Relaxed structures from a DFT study of SiHI adsorbed on Si-terminated hexagonal MoSi2(10-11)

They can include metastable forms and reference structures, such as a clean host or a free molecule. Learned potentials proposed many of the starting structures, and made any amorphous part.

A slab (HIMo18Si43), relaxed in rev-vdW-DF2 with the first 27 atoms held:
63
Lattice="10.3614 0 0 -1.1248 10.3002 0 0 0 22.5" pbc="T T F"
Si 4.466 0.665 6
Si 9.451 2.389 6.018
Si 7.545 4.098 6
Si 2.169 5.822 6.018
Si 0.262 7.532 6
Si 5.248 9.255 6.018
Si 1.502 1.751 6.596
Si 4.58 5.184 6.596
Si 7.659 8.617 6.596
Si 7.383 1.099 7.139
Mo 5.476 2.832 7.148
Si 0.1 4.532 7.139
Mo 8.555 6.265 7.148
Si 3.179 7.965 7.139
Mo 1.273 9.699 7.148
Mo 9.818 0.487 7.717
Mo 2.536 3.92 7.717
Mo 5.614 7.354 7.717
Si 3.408 1.566 8.296
Mo 8.417 3.292 8.287
Si 6.487 4.999 8.296
Mo 1.134 6.726 8.287
Si -0.796 8.433 8.296
Mo 4.213 10.159 8.287
Si 0.491 2.657 8.839
Si 3.57 6.09 8.839
Si 6.649 9.524 8.839
Si 1.398 0.372 9.351
Si 6.375 2.114 9.42
Si 4.46 3.799 9.397
Si 9.441 5.528 9.428
Si 7.545 7.234 9.377
Si 2.154 8.949 9.411
Si 8.774 1.483 10.053
Si 1.496 4.91 10.08
Si 4.564 8.341 10.1
Mo 2.383 2.548 10.483
Mo 5.419 5.973 10.509
Mo 8.483 9.426 10.49
Si 4.25 0.763 10.554
Si 7.364 4.258 10.631
Si 0.055 7.704 10.569
Mo 6.711 0.227 11.106
Mo 9.832 3.621 11.185
Mo 2.491 7.064 11.168
Mo 8.339 6.49 11.615
Mo 1.02 9.912 11.579
Mo 5.32 2.998 11.713
Si 0.28 1.244 11.794
Si 3.406 4.719 11.835
Si 6.457 8.175 11.881
Si 7.82 2.349 12.238
Si 0.378 5.879 12.226
Si 3.383 9.219 12.345
Si 1.559 3.524 12.836
Si 9.371 8.624 12.835
Si 8.678 0.015 12.88
Si 2.989 1.623 12.85
Si 6.32 5.424 12.894
Si 4.526 6.97 12.854
Si 5.458 0.918 13.264
H 5.763 3.891 13.29
I 6.248 1.003 15.62

A slab (HIMo18Si43), relaxed in rev-vdW-DF2 with the first 27 atoms held:
63
Lattice="10.3614 0 0 -1.1248 10.3002 0 0 0 22.5" pbc="T T F"
Si 4.466 0.665 6
Si 9.451 2.389 6.018
Si 7.545 4.098 6
Si 2.169 5.822 6.018
Si 0.262 7.532 6
Si 5.248 9.255 6.018
Si 1.502 1.751 6.596
Si 4.58 5.184 6.596
Si 7.659 8.617 6.596
Si 7.383 1.099 7.139
Mo 5.476 2.832 7.148
Si 0.1 4.532 7.139
Mo 8.555 6.265 7.148
Si 3.179 7.965 7.139
Mo 1.273 9.699 7.148
Mo 9.818 0.487 7.717
Mo 2.536 3.92 7.717
Mo 5.614 7.354 7.717
Si 3.408 1.566 8.296
Mo 8.417 3.292 8.287
Si 6.487 4.999 8.296
Mo 1.134 6.726 8.287
Si -0.796 8.433 8.296
Mo 4.213 10.159 8.287
Si 0.491 2.657 8.839
Si 3.57 6.09 8.839
Si 6.649 9.524 8.839
Si 1.385 0.372 9.372
Si 6.374 2.103 9.426
Si 4.472 3.8 9.364
Si 9.439 5.532 9.415
Si 7.539 7.242 9.373
Si 2.159 8.974 9.421
Si 1.477 4.912 10.042
Si 8.773 1.47 10.076
Si 4.566 8.344 10.084
Mo 2.339 2.561 10.484
Mo 5.435 5.976 10.523
Mo 8.497 9.419 10.475
Si 4.264 0.82 10.565
Si 0.064 7.705 10.591
Si 7.335 4.284 10.682
Mo 9.8 3.628 11.105
Mo 2.485 7.069 11.127
Mo 6.702 0.182 11.198
Mo 5.209 3.012 11.583
Mo 8.408 6.512 11.647
Mo 1.049 9.929 11.608
Si 3.321 4.72 11.831
Si 0.301 1.293 11.852
Si 6.465 8.112 11.86
Si 0.439 5.802 12.206
Si 3.432 9.296 12.243
Si 7.608 2.373 12.265
Si 8.79 0.009 12.817
Si 3.191 1.714 12.825
Si 1.461 3.463 12.847
Si 4.426 6.957 12.798
Si 9.398 8.645 12.832
Si 5.591 4.939 13.062
Si 7.666 5.723 13.899
I 8.35 3.336 14.843
H 7.578 6.365 15.252

A slab (HIMo18Si43), relaxed in rev-vdW-DF2 with the first 27 atoms held:
63
Lattice="10.3614 0 0 -1.1248 10.3002 0 0 0 22.5" pbc="T T F"
Si 4.466 0.665 6
Si 9.451 2.389 6.018
Si 7.545 4.098 6
Si 2.169 5.822 6.018
Si 0.262 7.532 6
Si 5.248 9.255 6.018
Si 1.502 1.751 6.596
Si 4.58 5.184 6.596
Si 7.659 8.617 6.596
Si 7.383 1.099 7.139
Mo 5.476 2.832 7.148
Si 0.1 4.532 7.139
Mo 8.555 6.265 7.148
Si 3.179 7.965 7.139
Mo 1.273 9.699 7.148
Mo 9.818 0.487 7.717
Mo 2.536 3.92 7.717
Mo 5.614 7.354 7.717
Si 3.408 1.566 8.296
Mo 8.417 3.292 8.287
Si 6.487 4.999 8.296
Mo 1.134 6.726 8.287
Si -0.796 8.433 8.296
Mo 4.213 10.159 8.287
Si 0.491 2.657 8.839
Si 3.57 6.09 8.839
Si 6.649 9.524 8.839
Si 1.381 0.376 9.373
Si 6.363 2.108 9.421
Si 4.464 3.805 9.372
Si 9.453 5.536 9.426
Si 7.551 7.234 9.363
Si 2.157 8.966 9.415
Si 4.556 8.345 10.042
Si 8.769 1.477 10.084
Si 1.49 4.904 10.076
Mo 2.34 2.552 10.475
Mo 5.417 5.994 10.484
Mo 8.514 9.409 10.523
Si 4.268 0.839 10.591
Si 7.343 4.253 10.565
Si 0.053 7.717 10.683
Mo 6.688 0.202 11.126
Mo 2.517 7.061 11.105
Mo 9.781 3.615 11.197
Mo 5.252 3.063 11.608
Mo 8.288 6.446 11.583
Mo 1.125 9.945 11.648
Si 6.4 8.154 11.831
Si 0.308 1.245 11.86
Si 3.38 4.727 11.852
Si 7.635 2.429 12.244
Si 3.518 9.236 12.206
Si 0.325 5.807 12.263
Si 8.628 0.089 12.797
Si 3.239 1.778 12.833
Si 1.506 3.442 12.817
Si 6.271 5.147 12.825
Si 4.541 6.896 12.847
Si 8.672 8.374 13.061
Si 0.386 9.151 13.9
I 1.073 6.764 14.842
H 0.306 9.794 15.254

A slab (HIMo18Si43), relaxed in rev-vdW-DF2 with the first 27 atoms held:
63
Lattice="10.3614 0 0 -1.1248 10.3002 0 0 0 22.5" pbc="T T F"
Si 4.466 0.665 6
Si 9.451 2.389 6.018
Si 7.545 4.098 6
Si 2.169 5.822 6.018
Si 0.262 7.532 6
Si 5.248 9.255 6.018
Si 1.502 1.751 6.596
Si 4.58 5.184 6.596
Si 7.659 8.617 6.596
Si 7.383 1.099 7.139
Mo 5.476 2.832 7.148
Si 0.1 4.532 7.139
Mo 8.555 6.265 7.148
Si 3.179 7.965 7.139
Mo 1.273 9.699 7.148
Mo 9.818 0.487 7.717
Mo 2.536 3.92 7.717
Mo 5.614 7.354 7.717
Si 3.408 1.566 8.296
Mo 8.417 3.292 8.287
Si 6.487 4.999 8.296
Mo 1.134 6.726 8.287
Si -0.796 8.433 8.296
Mo 4.213 10.159 8.287
Si 0.491 2.657 8.839
Si 3.57 6.09 8.839
Si 6.649 9.524 8.839
Si 1.392 0.362 9.377
Si 6.368 2.1 9.428
Si 4.473 3.802 9.375
Si 9.446 5.547 9.437
Si 7.532 7.246 9.363
Si 2.152 8.965 9.431
Si 8.777 1.463 10.072
Si 1.489 4.909 10.069
Si 4.565 8.351 10.081
Mo 2.351 2.551 10.474
Mo 5.429 5.992 10.474
Mo 8.507 9.404 10.475
Si 4.275 0.837 10.585
Si 7.352 4.272 10.586
Si 0.063 7.645 10.656
Mo 9.792 3.615 11.106
Mo 6.71 0.2 11.183
Mo 2.528 7.065 11.169
Mo 5.268 3.052 11.616
Mo 1.061 9.912 11.618
Mo 8.318 6.477 11.659
Si 0.315 1.28 11.85
Si 3.389 4.7 11.826
Si 6.465 8.155 11.84
Si 7.693 2.425 12.222
Si 3.467 9.285 12.227
Si 0.531 5.746 12.396
Si 8.758 0.043 12.813
Si 3.234 1.733 12.825
Si 1.474 3.407 12.837
Si 6.226 5.155 12.822
Si 4.58 6.897 12.823
Si 9.338 8.666 12.828
Si 9.155 6.009 13.974
I 8.808 3.789 15.211
H 9.347 6.887 15.171

A slab (HIMo18Si43), relaxed in rev-vdW-DF2 with the first 27 atoms held:
63
Lattice="10.3614 0 0 -1.1248 10.3002 0 0 0 22.5" pbc="T T F"
Si 4.466 0.665 6
Si 9.451 2.389 6.018
Si 7.545 4.098 6
Si 2.169 5.822 6.018
Si 0.262 7.532 6
Si 5.248 9.255 6.018
Si 1.502 1.751 6.596
Si 4.58 5.184 6.596
Si 7.659 8.617 6.596
Si 7.383 1.099 7.139
Mo 5.476 2.832 7.148
Si 0.1 4.532 7.139
Mo 8.555 6.265 7.148
Si 3.179 7.965 7.139
Mo 1.273 9.699 7.148
Mo 9.818 0.487 7.717
Mo 2.536 3.92 7.717
Mo 5.614 7.354 7.717
Si 3.408 1.566 8.296
Mo 8.417 3.292 8.287
Si 6.487 4.999 8.296
Mo 1.134 6.726 8.287
Si -0.796 8.433 8.296
Mo 4.213 10.159 8.287
Si 0.491 2.657 8.839
Si 3.57 6.09 8.839
Si 6.649 9.524 8.839
Si 1.387 0.373 9.379
Si 6.371 2.107 9.427
Si 4.467 3.802 9.38
Si 9.443 5.55 9.421
Si 7.544 7.242 9.372
Si 2.152 8.957 9.422
Si 8.772 1.475 10.082
Si 1.476 4.914 10.073
Si 4.566 8.339 10.081
Si 4.289 0.819 10.519
Mo 5.417 5.988 10.48
Mo 8.494 9.423 10.476
Mo 2.341 2.549 10.551
Si 7.348 4.276 10.583
Si 0.069 7.701 10.585
Mo 6.71 0.183 11.174
Mo 9.75 3.641 11.152
Mo 2.503 7.051 11.207
Mo 5.27 3.035 11.622
Mo 8.338 6.492 11.606
Mo 1.06 9.898 11.607
Si 0.304 1.268 11.845
Si 3.399 4.702 11.801
Si 6.474 8.143 11.836
Si 7.675 2.411 12.232
Si 3.452 9.306 12.228
Si 0.348 5.861 12.266
Si 8.782 0.022 12.831
Si 3.433 1.552 12.796
Si 1.346 3.595 12.76
Si 6.329 5.165 12.816
Si 4.556 6.861 12.825
Si 9.376 8.605 12.823
Si 2.36 2.617 14.622
H 3.147 3.546 15.485
I 0.942 1.253 16.1

A slab (HIMo18Si43), relaxed in rev-vdW-DF2 with the first 27 atoms held:
63
Lattice="10.3614 0 0 -1.1248 10.3002 0 0 0 22.5" pbc="T T F"
Si 4.466 0.665 6
Si 9.451 2.389 6.018
Si 7.545 4.098 6
Si 2.169 5.822 6.018
Si 0.262 7.532 6
Si 5.248 9.255 6.018
Si 1.502 1.751 6.596
Si 4.58 5.184 6.596
Si 7.659 8.617 6.596
Si 7.383 1.099 7.139
Mo 5.476 2.832 7.148
Si 0.1 4.532 7.139
Mo 8.555 6.265 7.148
Si 3.179 7.965 7.139
Mo 1.273 9.699 7.148
Mo 9.818 0.487 7.717
Mo 2.536 3.92 7.717
Mo 5.614 7.354 7.717
Si 3.408 1.566 8.296
Mo 8.417 3.292 8.287
Si 6.487 4.999 8.296
Mo 1.134 6.726 8.287
Si -0.796 8.433 8.296
Mo 4.213 10.159 8.287
Si 0.491 2.657 8.839
Si 3.57 6.09 8.839
Si 6.649 9.524 8.839
Si 1.384 0.364 9.371
Si 6.38 2.114 9.404
Si 4.474 3.806 9.367
Si 9.436 5.521 9.416
Si 7.544 7.223 9.43
Si 2.159 8.966 9.405
Si 1.473 4.892 10.018
Si 4.543 8.335 10.033
Si 8.775 1.465 10.064
Si 4.258 0.817 10.543
Mo 2.343 2.552 10.485
Si 0.078 7.67 10.53
Mo 8.513 9.387 10.545
Si 7.35 4.287 10.632
Mo 5.456 5.989 10.556
Mo 6.666 0.213 11.093
Mo 9.793 3.611 11.148
Mo 2.508 7.044 11.114
Mo 5.212 3.003 11.59
Mo 1.096 9.906 11.594
Mo 8.443 6.512 11.735
Si 3.238 4.667 11.801
Si 6.388 8.168 11.849
Si 0.328 1.25 11.854
Si 7.618 2.378 12.205
Si 0.478 5.811 12.199
Si 3.492 9.285 12.216
Si 8.658 0.144 12.751
Si 3.206 1.692 12.817
Si 4.42 6.974 12.839
Si -0.529 8.489 12.84
Si 1.45 3.411 12.885
Si 5.474 4.905 13.039
Si 7.765 8.389 13.826
I 7.792 5.225 14.309
H 7.43 8.104 15.257
